Relaxed structures: F-43m ZnTe(110) on I-42d AgGaS2(101)

4 cells of ZnTe(110) on 3 of AgGaS2(101), with [1-11] along [1-3-1]; the film is strained by −0.1% and −3.0% in the plane and +1.5% along its normal. The learned potential PET-MAD placed the film on the substrate, for up to three pairs of terminations. DFT then relaxed up to 6 Å on each side of the interface, with the rest of the substrate held and the rest of the film rigid, and the same atoms of each slab alone.

The strained slab of F-43m ZnTe(110) alone (36 Te and 36 Zn atoms), relaxed in r2SCAN+rVV10:
72
Lattice="8.6019 5.9002 0 -8.6019 5.9002 0 0 0 32" pbc="T T F"
Te -6.992 5.223 7.059
Te -2.692 5.225 7.059
Te 1.611 5.223 7.06
Te 5.911 5.222 7.06
Zn -0.542 0.524 7.799
Zn -4.844 6.425 7.797
Zn -0.54 6.424 7.798
Zn 3.76 6.424 7.798
Zn -2.687 3.967 9.369
Zn 1.613 3.968 9.367
Zn -2.687 9.868 9.369
Zn 1.613 9.869 9.368
Te -0.537 2.459 9.494
Te -4.838 8.358 9.496
Te -0.537 8.359 9.496
Te 3.764 8.359 9.496
Te -6.986 5.384 11.616
Te -2.686 5.386 11.615
Te 1.617 5.386 11.615
Te 5.916 5.386 11.616
Zn -0.532 0.983 11.668
Zn -4.836 6.882 11.668
Zn -0.534 6.882 11.668
Zn 3.767 6.883 11.668
Te -0.534 2.457 13.818
Zn -2.685 3.948 13.818
Zn 1.616 3.948 13.818
Te -4.835 8.357 13.818
Te -0.534 8.357 13.818
Te 3.767 8.357 13.818
Zn -2.685 9.848 13.818
Zn 1.616 9.848 13.818
Zn -0.534 0.998 16.001
Te -6.986 5.407 16.001
Te -2.685 5.407 16.001
Te 1.616 5.407 16.001
Te 5.917 5.407 16.001
Zn -4.835 6.898 16.001
Zn -0.534 6.898 16.001
Zn 3.767 6.898 16.001
Te -0.534 2.457 18.185
Zn -2.685 3.948 18.185
Zn 1.616 3.948 18.185
Te -4.835 8.357 18.185
Te -0.534 8.357 18.185
Te 3.767 8.357 18.185
Zn -2.685 9.848 18.185
Zn 1.616 9.848 18.185
Zn -0.534 0.986 20.334
Zn -4.835 6.886 20.334
Zn -0.534 6.886 20.334
Zn 3.767 6.886 20.334
Te -6.986 5.388 20.387
Te -2.685 5.388 20.387
Te 1.616 5.388 20.387
Te 5.917 5.388 20.387
Te -0.538 2.463 22.508
Te -4.839 8.363 22.508
Te -0.538 8.363 22.508
Te 3.763 8.363 22.508
Zn -2.688 3.971 22.634
Zn 1.613 3.971 22.634
Zn -2.688 9.871 22.634
Zn 1.613 9.871 22.634
Zn -0.54 0.529 24.204
Zn -4.841 6.429 24.204
Zn -0.54 6.429 24.204
Zn 3.761 6.429 24.204
Te -6.99 5.225 24.941
Te -2.689 5.225 24.941
Te 1.612 5.225 24.941
Te 5.913 5.225 24.941

The interface (30 Ag, 30 Ga, 60 S, 36 Te and 36 Zn atoms), relaxed in r2SCAN+rVV10:
192
Lattice="8.6019 5.9002 0 -8.6019 5.9002 0 0 0 57.6" pbc="T T F"
S -4.865 5.686 7.144
S 0.87 5.686 7.144
S 6.604 5.686 7.144
Ag -3.048 4.28 7.604
Ag 2.686 4.28 7.604
Ag -0.181 10.181 7.604
Ag -0.281 1.109 8.388
Ag -3.148 7.009 8.388
Ag 2.586 7.009 8.388
S -1.318 3.369 8.918
S 4.417 3.369 8.918
S 1.549 9.27 8.918
Ga -5.654 5.209 9.181
Ga 0.08 5.209 9.181
Ga 5.815 5.209 9.181
S -6.923 6.991 9.908
S -1.188 6.991 9.908
S 4.547 6.991 9.908
Ga -2.871 2.936 10.561
Ga 2.863 2.936 10.561
Ga -0.004 8.836 10.561
S -4.309 4.65 10.978
S 1.426 4.65 10.978
S -1.441 10.55 10.978
Ag 0.019 0.664 11.783
Ag -2.848 6.564 11.783
Ag 2.886 6.564 11.783
S -1.651 2.476 12.425
S -4.518 8.376 12.425
S 1.216 8.376 12.425
Ag -5.735 4.3 13.052
Ag 0 4.3 13.052
Ag 5.735 4.3 13.052
S -7.168 6.229 13.868
S -1.434 6.229 13.868
S 4.301 6.229 13.868
Ga -2.867 2.046 14.305
Ga 2.867 2.046 14.305
Ga 0 7.947 14.305
S -4.084 3.87 14.931
S 1.651 3.87 14.931
S -1.216 9.77 14.931
Ga -2.867 5.693 15.558
Ga 2.867 5.693 15.558
Ga 0 11.593 15.558
S -1.434 1.511 15.995
S -4.301 7.411 15.995
S 1.434 7.411 15.995
Ag 0 3.44 16.811
Ag -2.867 9.34 16.811
Ag 2.867 9.34 16.811
S -7.386 5.263 17.437
S -1.651 5.263 17.437
S 4.084 5.263 17.437
Ag -5.735 7.087 18.064
Ag 0 7.087 18.064
Ag 5.735 7.087 18.064
S -4.301 3.115 18.88
S 1.434 3.115 18.88
S -1.434 9.015 18.88
Ga -2.867 4.833 19.317
Ga 2.867 4.833 19.317
Ga 0 10.733 19.317
S -4.084 6.657 19.943
S 1.651 6.657 19.943
S 7.386 6.657 19.943
Ga 0 2.58 20.57
Ga -2.867 8.48 20.57
Ga 2.867 8.48 20.57
S -1.434 4.298 21.006
S 4.301 4.298 21.006
S 1.434 10.198 21.006
Ag -5.735 6.227 21.823
Ag 0 6.227 21.823
Ag 5.735 6.227 21.823
S 1.216 2.15 22.449
S -1.651 8.05 22.449
S 4.084 8.05 22.449
Ag -2.867 3.973 23.076
Ag 2.867 3.973 23.076
Ag 0 9.873 23.076
S -4.301 5.902 23.892
S 1.434 5.902 23.892
S 7.168 5.902 23.892
Ga 0 1.72 24.329
Ga -2.867 7.62 24.329
Ga 2.867 7.62 24.329
S -1.217 3.543 24.955
S 4.518 3.543 24.955
S 1.651 9.443 24.955
Ga -5.735 5.367 25.582
Ga 0 5.367 25.582
Ga 5.735 5.367 25.582
S 1.428 1.172 26.037
S -1.382 7.147 25.989
S 4.308 7.096 26.022
Ag 2.909 3.041 26.843
Ag -2.91 3.157 26.831
Ag 0.297 8.909 27.058
S 6.996 4.798 27.401
S 1.324 4.973 27.389
S -4.615 4.896 27.52
Ag -3.181 6.913 27.786
Ag 0.009 0.707 28.109
Ag 2.798 6.901 28.092
S -1.257 2.833 28.726
S 4.264 2.927 28.985
Ga -0.015 4.7 29.201
Ga 5.784 4.675 29.328
S 1.481 8.677 29.313
Ga -5.685 4.556 29.533
S -1.379 6.438 29.533
S 4.617 6.517 29.866
S -7.026 6.338 30.119
Ga -2.647 2.362 30.425
Ga 2.758 2.459 30.59
Ga -0.444 8.208 30.576
S 1.248 4.115 31.021
S -3.932 4.195 31.003
S -1.502 10.114 31.07
Zn -7.556 6.116 32.518
Te -1.228 1.622 32.653
Zn -3.183 5.701 32.658
Te 3.117 7.338 32.786
Zn 1.318 5.533 32.901
Te -0.878 7.007 32.932
Te -5.208 7.392 32.935
Zn 5.28 6.091 33.23
Te 1.056 10.382 34.723
Zn -0.943 8.714 34.932
Zn 3.148 8.751 34.929
Zn -1.138 2.904 34.997
Te 5.481 4.289 35.039
Te -3.281 4.372 34.962
Te 1.109 4.226 35.113
Zn 3.313 2.884 35.164
Te -1.071 1.39 37.142
Zn -7.539 5.762 37.08
Te 3.237 7.33 37.144
Zn -3.162 5.796 37.158
Zn 1.116 5.822 37.189
Zn 5.381 5.819 37.179
Te -5.35 7.217 37.216
Te -1.024 7.31 37.15
Zn -1.05 2.853 39.333
Zn 3.251 2.853 39.333
Te -3.201 4.344 39.333
Te 1.1 4.344 39.333
Te 5.401 4.344 39.333
Zn -1.05 8.753 39.333
Zn 3.251 8.753 39.333
Te 1.1 10.244 39.333
Te -1.05 1.394 41.517
Zn -7.502 5.803 41.517
Zn -3.201 5.803 41.517
Zn 1.1 5.803 41.517
Zn 5.401 5.803 41.517
Te -5.351 7.294 41.517
Te -1.05 7.294 41.517
Te 3.251 7.294 41.517
Zn -1.05 2.853 43.7
Zn 3.251 2.853 43.7
Te -3.201 4.344 43.7
Te 1.1 4.344 43.7
Te 5.401 4.344 43.7
Zn -1.05 8.753 43.7
Zn 3.251 8.753 43.7
Te 1.1 10.244 43.7
Zn -7.501 5.815 45.85
Zn -3.2 5.815 45.85
Zn 1.101 5.815 45.85
Zn 5.401 5.815 45.85
Te -1.05 1.413 45.902
Te -5.351 7.313 45.902
Te -1.05 7.313 45.902
Te 3.251 7.313 45.902
Te -3.204 4.338 48.023
Te 1.097 4.338 48.023
Te 5.398 4.338 48.023
Te 1.097 10.238 48.023
Zn -1.053 2.83 48.149
Zn 3.248 2.83 48.149
Zn -1.053 8.73 48.149
Zn 3.248 8.73 48.149
Zn -7.508 6.272 49.72
Zn -3.207 6.272 49.72
Zn 1.094 6.272 49.72
Zn 5.395 6.272 49.72
Te -1.054 1.576 50.456
Te -5.355 7.476 50.456
Te -1.054 7.476 50.456
Te 3.247 7.476 50.456
